Relaxed surfaces of BMn2 (Cmcm)

Miller indices refer to the conventional cell with roughly a = 2.9 Å, b = 13.8 Å, c = 3.0 Å. A slab's termination, or an adsorbate's site, needn't be the most stable one. Unless it was free, the lattice is the bulk crystal's, which may come from another functional.

A (111) slab (20 B and 40 Mn atoms), relaxed in r2SCAN:
60
Lattice="4.2014 0 0 -2.1123 13.862 0 0 0 23.4645" pbc="T T F"
B 2.611 0.583 7.198
Mn 0.487 1.152 7.217
B 1.555 7.514 7.198
Mn -0.569 8.083 7.217
Mn 2.597 2.774 7.432
Mn 1.541 9.705 7.432
Mn 0.5 4.115 7.637
Mn -0.556 11.046 7.637
Mn 2.586 5.76 7.962
B 0.51 6.359 7.97
Mn 1.53 12.691 7.962
B -0.546 13.29 7.97
B 0.553 0.294 9.253
Mn 2.641 0.875 9.333
B -0.503 7.225 9.253
Mn 1.585 7.806 9.333
Mn 0.539 2.495 9.546
Mn -0.517 9.426 9.546
Mn 2.636 3.803 9.736
Mn 1.58 10.734 9.736
Mn 0.541 5.44 9.977
Mn -0.515 12.371 9.977
B 2.641 6.022 10.118
B 1.585 12.953 10.118
B 1.592 6.893 11.305
B 0.536 13.824 11.305
Mn 0.551 0.551 11.403
Mn -0.505 7.481 11.403
Mn 2.646 2.179 11.642
Mn 1.59 9.11 11.642
Mn 0.545 3.479 11.822
Mn -0.511 10.41 11.822
Mn 2.64 5.107 12.062
Mn 1.584 12.038 12.062
B 0.544 5.696 12.16
B -0.512 12.627 12.16
B -0.505 6.567 13.346
B -1.562 13.498 13.346
Mn 2.651 0.218 13.487
Mn 1.594 7.149 13.487
Mn 0.555 1.855 13.729
Mn -0.501 8.786 13.729
Mn 2.653 3.163 13.918
Mn 1.597 10.094 13.918
Mn 0.551 4.783 14.131
Mn -0.505 11.714 14.131
B 2.639 5.364 14.211
B 1.583 12.295 14.211
B 1.625 6.23 15.495
Mn -0.451 6.829 15.502
B 0.569 13.161 15.495
Mn -1.507 13.76 15.502
Mn 2.691 1.543 15.827
Mn 1.635 8.474 15.827
Mn 0.595 2.884 16.032
Mn -0.461 9.815 16.032
Mn 2.705 4.505 16.247
Mn 1.649 11.436 16.247
B 0.581 5.075 16.267
B -0.475 12.006 16.267

A (111) slab with H added as an adsorbate (40 B, 1 H and 80 Mn atoms, net moment 0.2 μB), relaxed in r2SCAN with the first 60 atoms held:
121
Lattice="8.4027 0 0 -2.1123 13.862 0 0 0 23.4645" pbc="T T F"
B 2.611 0.583 5.948
B 6.812 0.583 5.948
B 1.555 7.514 5.948
B 5.756 7.514 5.948
Mn 0.487 1.152 5.967
Mn 4.688 1.152 5.967
Mn -0.569 8.083 5.967
Mn 3.632 8.083 5.967
Mn 2.597 2.774 6.182
Mn 6.798 2.774 6.182
Mn 1.541 9.705 6.182
Mn 5.742 9.705 6.182
Mn 0.5 4.115 6.387
Mn 4.702 4.115 6.387
Mn -0.556 11.046 6.387
Mn 3.646 11.046 6.387
Mn 2.586 5.76 6.712
Mn 6.787 5.76 6.712
B 0.51 6.359 6.72
B 4.712 6.359 6.72
Mn 1.53 12.691 6.712
Mn 5.731 12.691 6.712
B -0.546 13.29 6.72
B 3.656 13.29 6.72
B 0.553 0.294 8.003
B 4.754 0.294 8.003
B -0.503 7.225 8.003
B 3.698 7.225 8.003
Mn 2.641 0.875 8.083
Mn 6.842 0.875 8.083
Mn 1.585 7.806 8.083
Mn 5.786 7.806 8.083
Mn 0.539 2.495 8.296
Mn 4.74 2.495 8.296
Mn -0.517 9.426 8.296
Mn 3.684 9.426 8.296
Mn 2.636 3.803 8.486
Mn 6.838 3.803 8.486
Mn 1.58 10.734 8.486
Mn 5.782 10.734 8.486
Mn 0.541 5.44 8.727
Mn 4.742 5.44 8.727
Mn -0.515 12.371 8.727
Mn 3.686 12.371 8.727
B 2.641 6.022 8.868
B 6.842 6.022 8.868
B 1.585 12.953 8.868
B 5.786 12.953 8.868
B 1.592 6.893 10.055
B 5.793 6.893 10.055
B 0.536 13.824 10.055
B 4.737 13.824 10.055
Mn 0.551 0.551 10.153
Mn 4.753 0.551 10.153
Mn -0.505 7.481 10.153
Mn 3.697 7.481 10.153
Mn 2.646 2.179 10.392
Mn 6.848 2.179 10.392
Mn 1.59 9.11 10.392
Mn 5.791 9.11 10.392
Mn 0.547 3.478 10.576
Mn 4.747 3.477 10.576
Mn -0.51 10.405 10.572
Mn 3.689 10.407 10.566
Mn 2.642 5.108 10.816
Mn 6.844 5.108 10.816
Mn 1.585 12.042 10.81
Mn 5.789 12.035 10.814
B 0.547 5.698 10.917
B 4.748 5.696 10.915
B -0.511 12.627 10.915
B 3.692 12.627 10.913
B -0.503 6.57 12.103
B 3.696 6.569 12.101
B -1.562 13.498 12.103
B 2.638 13.499 12.1
Mn 2.652 0.215 12.245
Mn 6.85 0.221 12.244
Mn 1.597 7.154 12.246
Mn 5.798 7.153 12.243
Mn 4.756 1.85 12.49
Mn 0.555 1.853 12.486
Mn -0.497 8.786 12.502
Mn 3.698 8.783 12.485
Mn 1.606 10.091 12.622
Mn 2.654 3.162 12.673
Mn 6.854 3.161 12.672
Mn 5.801 10.086 12.665
Mn 0.555 4.783 12.887
Mn 4.755 4.783 12.885
Mn -0.499 11.694 12.894
Mn 3.705 11.704 12.88
B 2.64 5.367 12.966
B 6.844 5.366 12.967
B 1.588 12.289 12.966
B 5.786 12.296 12.962
B 5.829 6.229 14.248
B 1.63 6.238 14.256
Mn -0.447 6.825 14.264
Mn 3.755 6.831 14.26
B 0.576 13.148 14.256
B 4.77 13.157 14.253
Mn 2.695 13.742 14.26
Mn -1.504 13.761 14.264
Mn 2.696 1.538 14.581
Mn 6.889 1.539 14.581
Mn 1.634 8.471 14.55
Mn 5.849 8.479 14.587
Mn 0.597 2.881 14.79
Mn 4.795 2.885 14.79
Mn -0.446 9.808 14.843
Mn 3.747 9.801 14.781
Mn 2.706 4.509 14.998
Mn 6.908 4.504 15.001
B 0.584 5.073 15.021
B 4.783 5.075 15.022
Mn 1.638 11.423 14.956
Mn 5.845 11.432 14.983
B -0.474 11.997 15.014
B 3.709 11.998 15.009
H 1.212 9.846 15.745

A (111) slab with H added as an adsorbate (40 B, 1 H and 80 Mn atoms, net moment 0.5 μB), relaxed in r2SCAN with the first 60 atoms held:
121
Lattice="8.4027 0 0 -2.1123 13.862 0 0 0 23.4645" pbc="T T F"
B 2.611 0.583 5.948
B 6.812 0.583 5.948
B 1.555 7.514 5.948
B 5.756 7.514 5.948
Mn 0.487 1.152 5.967
Mn 4.688 1.152 5.967
Mn -0.569 8.083 5.967
Mn 3.632 8.083 5.967
Mn 2.597 2.774 6.182
Mn 6.798 2.774 6.182
Mn 1.541 9.705 6.182
Mn 5.742 9.705 6.182
Mn 0.5 4.115 6.387
Mn 4.702 4.115 6.387
Mn -0.556 11.046 6.387
Mn 3.646 11.046 6.387
Mn 2.586 5.76 6.712
Mn 6.787 5.76 6.712
B 0.51 6.359 6.72
B 4.712 6.359 6.72
Mn 1.53 12.691 6.712
Mn 5.731 12.691 6.712
B -0.546 13.29 6.72
B 3.656 13.29 6.72
B 0.553 0.294 8.003
B 4.754 0.294 8.003
B -0.503 7.225 8.003
B 3.698 7.225 8.003
Mn 2.641 0.875 8.083
Mn 6.842 0.875 8.083
Mn 1.585 7.806 8.083
Mn 5.786 7.806 8.083
Mn 0.539 2.495 8.296
Mn 4.74 2.495 8.296
Mn -0.517 9.426 8.296
Mn 3.684 9.426 8.296
Mn 2.636 3.803 8.486
Mn 6.838 3.803 8.486
Mn 1.58 10.734 8.486
Mn 5.782 10.734 8.486
Mn 0.541 5.44 8.727
Mn 4.742 5.44 8.727
Mn -0.515 12.371 8.727
Mn 3.686 12.371 8.727
B 2.641 6.022 8.868
B 6.842 6.022 8.868
B 1.585 12.953 8.868
B 5.786 12.953 8.868
B 1.592 6.893 10.055
B 5.793 6.893 10.055
B 0.536 13.824 10.055
B 4.737 13.824 10.055
Mn 0.551 0.551 10.153
Mn 4.753 0.551 10.153
Mn -0.505 7.481 10.153
Mn 3.697 7.481 10.153
Mn 2.646 2.179 10.392
Mn 6.848 2.179 10.392
Mn 1.59 9.11 10.392
Mn 5.791 9.11 10.392
Mn 0.546 3.478 10.581
Mn 4.745 3.476 10.57
Mn -0.51 10.408 10.573
Mn 3.691 10.408 10.573
Mn 2.642 5.105 10.818
Mn 6.844 5.106 10.817
Mn 1.586 12.038 10.813
Mn 5.788 12.038 10.814
B 0.547 5.697 10.921
B 4.749 5.699 10.911
B -0.511 12.626 10.913
B 3.691 12.626 10.913
B -0.501 6.569 12.105
B 3.699 6.572 12.099
B -1.56 13.498 12.1
B 2.641 13.498 12.099
Mn 2.653 0.219 12.241
Mn 6.855 0.218 12.24
Mn 1.595 7.154 12.242
Mn 5.798 7.158 12.245
Mn 0.558 1.85 12.485
Mn 4.759 1.851 12.479
Mn -0.499 8.787 12.481
Mn 3.701 8.788 12.481
Mn 2.657 3.156 12.673
Mn 6.858 3.157 12.67
Mn 1.598 10.093 12.668
Mn 5.799 10.093 12.669
Mn 0.558 4.77 12.931
Mn 4.759 4.775 12.885
Mn -0.502 11.712 12.882
Mn 3.699 11.711 12.882
B 2.642 5.37 12.966
B 6.846 5.372 12.966
B 1.585 12.293 12.962
B 5.787 12.294 12.964
B 1.631 6.239 14.242
B 0.572 13.156 14.246
B 4.773 13.157 14.246
B 5.826 6.24 14.259
Mn 3.758 6.836 14.252
Mn -0.456 6.85 14.277
Mn -1.504 13.756 14.258
Mn 2.698 13.754 14.252
Mn 2.7 1.527 14.594
Mn 6.889 1.534 14.586
Mn 1.64 8.479 14.578
Mn 5.833 8.483 14.58
Mn 0.598 2.847 14.768
Mn 4.794 2.873 14.777
Mn -0.46 9.812 14.784
Mn 3.741 9.815 14.785
Mn 2.741 4.516 14.969
Mn 6.882 4.498 14.96
B 4.786 5.072 15.018
Mn 1.651 11.434 14.999
Mn 5.852 11.435 14.999
B -0.474 12.001 15.019
B 3.727 12.003 15.02
B 0.603 5.106 15.079
H 1.087 4.441 16.069

A (111) slab with Cl added as an adsorbate (40 B, 1 Cl and 80 Mn atoms), relaxed in r2SCAN with the first 60 atoms held:
121
Lattice="8.4027 0 0 -2.1123 13.862 0 0 0 23.4645" pbc="T T F"
B 2.611 0.583 5.948
B 6.812 0.583 5.948
B 1.555 7.514 5.948
B 5.756 7.514 5.948
Mn 0.487 1.152 5.967
Mn 4.688 1.152 5.967
Mn -0.569 8.083 5.967
Mn 3.632 8.083 5.967
Mn 2.597 2.774 6.182
Mn 6.798 2.774 6.182
Mn 1.541 9.705 6.182
Mn 5.742 9.705 6.182
Mn 0.5 4.115 6.387
Mn 4.702 4.115 6.387
Mn -0.556 11.046 6.387
Mn 3.646 11.046 6.387
Mn 2.586 5.76 6.712
Mn 6.787 5.76 6.712
B 0.51 6.359 6.72
B 4.712 6.359 6.72
Mn 1.53 12.691 6.712
Mn 5.731 12.691 6.712
B -0.546 13.29 6.72
B 3.656 13.29 6.72
B 0.553 0.294 8.003
B 4.754 0.294 8.003
B -0.503 7.225 8.003
B 3.698 7.225 8.003
Mn 2.641 0.875 8.083
Mn 6.842 0.875 8.083
Mn 1.585 7.806 8.083
Mn 5.786 7.806 8.083
Mn 0.539 2.495 8.296
Mn 4.74 2.495 8.296
Mn -0.517 9.426 8.296
Mn 3.684 9.426 8.296
Mn 2.636 3.803 8.486
Mn 6.838 3.803 8.486
Mn 1.58 10.734 8.486
Mn 5.782 10.734 8.486
Mn 0.541 5.44 8.727
Mn 4.742 5.44 8.727
Mn -0.515 12.371 8.727
Mn 3.686 12.371 8.727
B 2.641 6.022 8.868
B 6.842 6.022 8.868
B 1.585 12.953 8.868
B 5.786 12.953 8.868
B 1.592 6.893 10.055
B 5.793 6.893 10.055
B 0.536 13.824 10.055
B 4.737 13.824 10.055
Mn 0.551 0.551 10.153
Mn 4.753 0.551 10.153
Mn -0.505 7.481 10.153
Mn 3.697 7.481 10.153
Mn 2.646 2.179 10.392
Mn 6.848 2.179 10.392
Mn 1.59 9.11 10.392
Mn 5.791 9.11 10.392
Mn 0.547 3.477 10.571
Mn 4.746 3.477 10.571
Mn -0.509 10.406 10.575
Mn 3.688 10.408 10.573
Mn 2.641 5.109 10.813
Mn 6.843 5.106 10.813
Mn 1.582 12.041 10.818
Mn 5.789 12.036 10.815
B 0.547 5.697 10.915
B 4.747 5.695 10.912
B -0.511 12.627 10.914
B 3.691 12.627 10.915
B -0.505 6.566 12.1
B 3.693 6.566 12.098
B -1.562 13.503 12.098
B 2.637 13.501 12.099
Mn 2.654 0.219 12.244
Mn 6.848 0.224 12.238
Mn 1.595 7.146 12.247
Mn 5.796 7.15 12.241
Mn 0.555 1.857 12.477
Mn 4.757 1.855 12.48
Mn -0.494 8.784 12.509
Mn 3.692 8.781 12.498
Mn 2.654 3.159 12.668
Mn 6.853 3.159 12.667
Mn 1.599 10.095 12.658
Mn 5.795 10.091 12.662
Mn 0.552 4.776 12.882
Mn 4.754 4.778 12.879
Mn -0.506 11.703 12.89
Mn 3.7 11.711 12.888
B 2.639 5.358 12.96
B 6.84 5.359 12.962
B 1.589 12.294 12.976
B 5.783 12.307 12.956
B 1.626 6.216 14.25
B 5.828 6.221 14.247
B 0.574 13.167 14.247
B 4.778 13.177 14.239
Mn -0.456 6.81 14.257
Mn 3.758 6.813 14.253
Mn -1.508 13.772 14.252
Mn 2.699 13.766 14.256
Mn 1.632 8.408 14.544
Mn 2.692 1.546 14.584
Mn 6.892 1.549 14.577
Mn 5.838 8.478 14.58
Mn 0.595 2.875 14.782
Mn 4.794 2.878 14.782
Mn 3.736 9.82 14.813
Mn -0.457 9.815 14.859
Mn 2.704 4.498 14.996
Mn 6.904 4.493 14.999
B 0.578 5.059 15.017
B 4.782 5.063 15.018
Mn 1.645 11.476 14.991
Mn 5.846 11.451 14.985
B -0.491 12.031 15.006
B 3.721 12.029 14.996
Cl 1.607 9.667 16.575

A (111) slab (40 B and 80 Mn atoms), relaxed in r2SCAN with the first 60 atoms held:
120
Lattice="8.4027 0 0 -2.1123 13.862 0 0 0 23.4645" pbc="T T F"
B 2.611 0.583 5.948
B 6.812 0.583 5.948
B 1.555 7.514 5.948
B 5.756 7.514 5.948
Mn 0.487 1.152 5.967
Mn 4.688 1.152 5.967
Mn -0.569 8.083 5.967
Mn 3.632 8.083 5.967
Mn 2.597 2.774 6.182
Mn 6.798 2.774 6.182
Mn 1.541 9.705 6.182
Mn 5.742 9.705 6.182
Mn 0.5 4.115 6.387
Mn 4.702 4.115 6.387
Mn -0.556 11.046 6.387
Mn 3.646 11.046 6.387
Mn 2.586 5.76 6.712
Mn 6.787 5.76 6.712
B 0.51 6.359 6.72
B 4.712 6.359 6.72
Mn 1.53 12.691 6.712
Mn 5.731 12.691 6.712
B -0.546 13.29 6.72
B 3.656 13.29 6.72
B 0.553 0.294 8.003
B 4.754 0.294 8.003
B -0.503 7.225 8.003
B 3.698 7.225 8.003
Mn 2.641 0.875 8.083
Mn 6.842 0.875 8.083
Mn 1.585 7.806 8.083
Mn 5.786 7.806 8.083
Mn 0.539 2.495 8.296
Mn 4.74 2.495 8.296
Mn -0.517 9.426 8.296
Mn 3.684 9.426 8.296
Mn 2.636 3.803 8.486
Mn 6.838 3.803 8.486
Mn 1.58 10.734 8.486
Mn 5.782 10.734 8.486
Mn 0.541 5.44 8.727
Mn 4.742 5.44 8.727
Mn -0.515 12.371 8.727
Mn 3.686 12.371 8.727
B 2.641 6.022 8.868
B 6.842 6.022 8.868
B 1.585 12.953 8.868
B 5.786 12.953 8.868
B 1.592 6.893 10.055
B 5.793 6.893 10.055
B 0.536 13.824 10.055
B 4.737 13.824 10.055
Mn 0.551 0.551 10.153
Mn 4.753 0.551 10.153
Mn -0.505 7.481 10.153
Mn 3.697 7.481 10.153
Mn 2.646 2.179 10.392
Mn 6.848 2.179 10.392
Mn 1.59 9.11 10.392
Mn 5.791 9.11 10.392
Mn 0.546 3.477 10.574
Mn 4.747 3.477 10.574
Mn -0.51 10.408 10.574
Mn 3.691 10.408 10.574
Mn 2.642 5.107 10.814
Mn 6.843 5.107 10.815
Mn 1.585 12.038 10.815
Mn 5.787 12.038 10.815
B 0.545 5.696 10.914
B 4.747 5.695 10.914
B -0.511 12.626 10.913
B 3.69 12.627 10.913
B -0.505 6.569 12.1
B 3.696 6.569 12.1
B -1.562 13.5 12.099
B 2.64 13.5 12.1
Mn 2.651 0.22 12.24
Mn 6.852 0.22 12.24
Mn 1.595 7.15 12.24
Mn 5.796 7.151 12.241
Mn 0.555 1.854 12.481
Mn 4.756 1.854 12.482
Mn -0.501 8.785 12.483
Mn 3.7 8.784 12.483
Mn 2.653 3.161 12.671
Mn 6.854 3.161 12.67
Mn 1.597 10.092 12.671
Mn 5.798 10.092 12.67
Mn 0.552 4.78 12.882
Mn 4.753 4.781 12.883
Mn -0.504 11.71 12.884
Mn 3.697 11.711 12.883
B 2.639 5.365 12.964
B 6.841 5.365 12.964
B 1.583 12.295 12.964
B 5.785 12.295 12.963
B 1.626 6.227 14.245
B 5.827 6.228 14.246
B 0.57 13.159 14.245
B 4.771 13.16 14.245
Mn -0.45 6.826 14.256
Mn 3.752 6.827 14.256
Mn -1.506 13.759 14.255
Mn 2.696 13.759 14.256
Mn 2.691 1.541 14.582
Mn 6.892 1.542 14.581
Mn 1.635 8.47 14.58
Mn 5.836 8.473 14.582
Mn 0.595 2.882 14.784
Mn 4.796 2.882 14.785
Mn -0.46 9.813 14.789
Mn 3.74 9.813 14.787
Mn 2.706 4.505 15
Mn 6.906 4.505 14.999
B 0.581 5.072 15.019
B 4.782 5.073 15.02
Mn 1.649 11.438 15.001
Mn 5.851 11.437 14.999
B -0.476 12.004 15.019
B 3.726 12.004 15.019
